Relaxed structures from a DFT study of these cases:
- Ta migration by the vacancy mechanism in TaN (P-62m)
- a neutral Ta vacancy in TaN (P-62m)

They can include metastable forms and reference structures, such as a clean host or a free molecule. Learned potentials proposed many of the starting structures, and made any amorphous part.

The perfect supercell (135 N and 135 Ta atoms), relaxed in r2SCAN:
270
Lattice="0 0 -14.5467 7.8021 -13.5136 0 -7.8021 -13.5136 0" pbc="T T T"
Ta -0.005 -24.022 -13.092
Ta -0.005 -21.021 -13.092
Ta -2.606 -19.517 -13.092
Ta 2.596 -19.517 -13.092
Ta -2.606 -16.516 -13.092
Ta 2.596 -16.516 -13.092
Ta -5.206 -15.013 -13.092
Ta -0.005 -15.013 -13.092
Ta 5.196 -15.013 -13.092
Ta -5.206 -12.012 -13.092
Ta -0.005 -12.012 -13.092
Ta 5.196 -12.012 -13.092
Ta -2.606 -10.508 -13.092
Ta 2.596 -10.508 -13.092
Ta -2.606 -7.507 -13.092
Ta 2.596 -7.507 -13.092
Ta -0.005 -6.004 -13.092
Ta -0.005 -3.003 -13.092
N 1.576 -24.288 -11.637
N -0.567 -22.521 -11.637
Ta 2.595 -22.521 -11.637
N 1.575 -20.754 -11.637
N -1.025 -19.784 -11.637
N 4.176 -19.784 -11.637
N -3.168 -18.017 -11.637
Ta -0.006 -18.017 -11.637
N 2.034 -18.017 -11.637
Ta 5.195 -18.017 -11.637
N -1.025 -16.25 -11.637
N 4.176 -16.25 -11.637
N -3.626 -15.28 -11.637
N 1.576 -15.279 -11.637
N 6.777 -15.279 -11.637
N -5.769 -13.512 -11.637
Ta -2.607 -13.513 -11.637
N -0.567 -13.512 -11.637
Ta 2.595 -13.512 -11.637
N 4.634 -13.512 -11.637
Ta 7.796 -13.512 -11.637
N -3.626 -11.745 -11.637
N 1.576 -11.745 -11.637
N 6.777 -11.745 -11.637
N -1.025 -10.775 -11.637
N 4.176 -10.775 -11.637
N -3.168 -9.008 -11.637
Ta -0.006 -9.008 -11.637
N 2.034 -9.008 -11.637
Ta 5.195 -9.008 -11.637
N -1.025 -7.24 -11.637
N 4.176 -7.241 -11.637
N 1.576 -6.271 -11.637
N -0.567 -4.503 -11.637
Ta 2.595 -4.503 -11.637
N 1.576 -2.736 -11.637
Ta -0.005 -24.022 -10.182
Ta -0.005 -21.021 -10.183
Ta -2.606 -19.517 -10.183
Ta 2.596 -19.517 -10.183
Ta -2.606 -16.516 -10.183
Ta 2.596 -16.516 -10.183
Ta -5.206 -15.013 -10.183
Ta -0.005 -15.013 -10.183
Ta 5.196 -15.013 -10.182
Ta -5.206 -12.012 -10.183
Ta -0.005 -12.012 -10.183
Ta 5.196 -12.012 -10.182
Ta -2.606 -10.508 -10.183
Ta 2.596 -10.508 -10.183
Ta -2.606 -7.507 -10.183
Ta 2.596 -7.507 -10.183
Ta -0.005 -6.004 -10.183
Ta -0.005 -3.003 -10.182
N 1.576 -24.289 -8.728
N -0.567 -22.521 -8.728
Ta 2.595 -22.521 -8.728
N 1.576 -20.754 -8.728
N -1.025 -19.784 -8.728
N 4.176 -19.784 -8.728
N -3.168 -18.017 -8.728
Ta -0.006 -18.017 -8.728
N 2.034 -18.017 -8.728
Ta 5.195 -18.017 -8.728
N -1.025 -16.25 -8.728
N 4.176 -16.25 -8.728
N -3.626 -15.279 -8.728
N 1.576 -15.28 -8.728
N 6.777 -15.279 -8.728
N -5.768 -13.512 -8.728
Ta -2.607 -13.512 -8.728
N -0.567 -13.512 -8.728
Ta 2.595 -13.512 -8.728
N 4.634 -13.512 -8.728
Ta 7.796 -13.512 -8.728
N -3.626 -11.745 -8.728
N 1.576 -11.745 -8.728
N 6.777 -11.745 -8.728
N -1.025 -10.775 -8.728
N 4.176 -10.775 -8.728
N -3.168 -9.008 -8.728
Ta -0.006 -9.008 -8.728
N 2.034 -9.008 -8.728
Ta 5.195 -9.008 -8.728
N -1.025 -7.241 -8.728
N 4.176 -7.241 -8.728
N 1.576 -6.271 -8.728
N -0.567 -4.503 -8.728
Ta 2.595 -4.503 -8.728
N 1.576 -2.736 -8.728
Ta -0.005 -24.022 -7.273
Ta -0.005 -21.021 -7.273
Ta -2.606 -19.517 -7.273
Ta 2.596 -19.517 -7.273
Ta -2.606 -16.517 -7.273
Ta 2.596 -16.516 -7.273
Ta -5.206 -15.013 -7.273
Ta -0.005 -15.013 -7.273
Ta 5.196 -15.013 -7.273
Ta -5.206 -12.012 -7.273
Ta -0.005 -12.012 -7.273
Ta 5.196 -12.012 -7.273
Ta -2.606 -10.508 -7.273
Ta 2.596 -10.508 -7.273
Ta -2.606 -7.507 -7.273
Ta 2.596 -7.507 -7.273
Ta -0.005 -6.004 -7.273
Ta -0.005 -3.003 -7.273
N 1.576 -24.289 -5.819
N -0.567 -22.521 -5.819
Ta 2.595 -22.521 -5.819
N 1.576 -20.754 -5.819
N -1.025 -19.784 -5.819
N 4.176 -19.784 -5.819
N -3.168 -18.017 -5.819
Ta -0.006 -18.017 -5.819
N 2.034 -18.017 -5.819
Ta 5.195 -18.017 -5.819
N -1.025 -16.25 -5.819
N 4.177 -16.25 -5.819
N -3.626 -15.28 -5.819
N 1.576 -15.279 -5.819
N 6.777 -15.279 -5.819
N -5.768 -13.512 -5.819
Ta -2.607 -13.513 -5.819
N -0.567 -13.512 -5.819
Ta 2.595 -13.512 -5.819
N 4.634 -13.512 -5.819
Ta 7.796 -13.512 -5.819
N -3.626 -11.745 -5.819
N 1.575 -11.745 -5.819
N 6.777 -11.745 -5.819
N -1.025 -10.775 -5.819
N 4.176 -10.775 -5.819
N -3.168 -9.008 -5.819
Ta -0.006 -9.008 -5.819
N 2.034 -9.008 -5.819
Ta 5.195 -9.008 -5.819
N -1.025 -7.24 -5.819
N 4.176 -7.241 -5.819
N 1.576 -6.271 -5.819
N -0.567 -4.503 -5.819
Ta 2.595 -4.503 -5.819
N 1.576 -2.736 -5.819
Ta -0.005 -24.022 -4.364
Ta -0.005 -21.021 -4.364
Ta -2.606 -19.517 -4.364
Ta 2.596 -19.517 -4.364
Ta -2.606 -16.517 -4.364
Ta 2.596 -16.516 -4.364
Ta -5.206 -15.013 -4.364
Ta -0.005 -15.013 -4.364
Ta 5.196 -15.013 -4.364
Ta -5.206 -12.012 -4.364
Ta -0.005 -12.012 -4.364
Ta 5.196 -12.012 -4.364
Ta -2.606 -10.508 -4.364
Ta 2.596 -10.508 -4.364
Ta -2.606 -7.507 -4.364
Ta 2.596 -7.507 -4.364
Ta -0.005 -6.004 -4.364
Ta -0.005 -3.003 -4.364
N 1.576 -24.289 -2.909
N -0.567 -22.521 -2.909
Ta 2.595 -22.521 -2.909
N 1.575 -20.754 -2.909
N -1.025 -19.784 -2.909
N 4.176 -19.784 -2.909
N -3.168 -18.017 -2.909
Ta -0.006 -18.017 -2.909
N 2.034 -18.017 -2.909
Ta 5.195 -18.017 -2.909
N -1.025 -16.25 -2.909
N 4.176 -16.25 -2.909
N -3.626 -15.279 -2.909
N 1.576 -15.28 -2.909
N 6.777 -15.279 -2.909
N -5.768 -13.512 -2.909
Ta -2.607 -13.512 -2.909
N -0.567 -13.512 -2.909
Ta 2.595 -13.512 -2.909
N 4.634 -13.512 -2.909
Ta 7.796 -13.512 -2.909
N -3.626 -11.745 -2.909
N 1.576 -11.745 -2.909
N 6.777 -11.745 -2.909
N -1.025 -10.775 -2.909
N 4.176 -10.775 -2.909
N -3.168 -9.008 -2.909
Ta -0.006 -9.008 -2.909
N 2.034 -9.008 -2.909
Ta 5.196 -9.008 -2.909
N -1.025 -7.241 -2.909
N 4.176 -7.241 -2.909
N 1.576 -6.271 -2.909
N -0.567 -4.503 -2.909
Ta 2.595 -4.503 -2.909
N 1.576 -2.736 -2.909
Ta -0.005 -24.022 -1.454
Ta -0.005 -21.021 -1.454
Ta -2.606 -19.517 -1.455
Ta 2.596 -19.517 -1.454
Ta -2.606 -16.516 -1.454
Ta 2.596 -16.516 -1.455
Ta -5.206 -15.013 -1.454
Ta -0.005 -15.013 -1.455
Ta 5.196 -15.013 -1.454
Ta -5.206 -12.012 -1.454
Ta -0.005 -12.012 -1.455
Ta 5.196 -12.012 -1.455
Ta -2.606 -10.508 -1.455
Ta 2.596 -10.508 -1.455
Ta -2.606 -7.507 -1.454
Ta 2.596 -7.507 -1.454
Ta -0.005 -6.004 -1.455
Ta -0.005 -3.003 -1.454
N 1.576 -24.289 0
N -0.567 -22.521 0
Ta 2.595 -22.521 0
N 1.575 -20.754 0
N -1.025 -19.784 0
N 4.176 -19.784 0
N -3.168 -18.017 0
Ta -0.006 -18.017 0
N 2.034 -18.017 0
Ta 5.195 -18.017 0
N -1.025 -16.25 0
N 4.177 -16.25 0
N -3.626 -15.279 0
N 1.576 -15.28 0
N 6.777 -15.279 0
N -5.768 -13.512 0
Ta -2.607 -13.512 0
N -0.567 -13.512 0
Ta 2.595 -13.512 0
N 4.634 -13.512 0
Ta 7.796 -13.512 0
N -3.626 -11.745 0
N 1.576 -11.745 0
N 6.777 -11.745 0
N -1.025 -10.775 0
N 4.176 -10.775 0
N -3.168 -9.008 0
Ta -0.006 -9.008 0
N 2.034 -9.008 0
Ta 5.195 -9.008 0
N -1.025 -7.241 0
N 4.176 -7.241 0
N 1.576 -6.271 0
N -0.567 -4.503 0
Ta 2.595 -4.503 0
N 1.576 -2.736 0
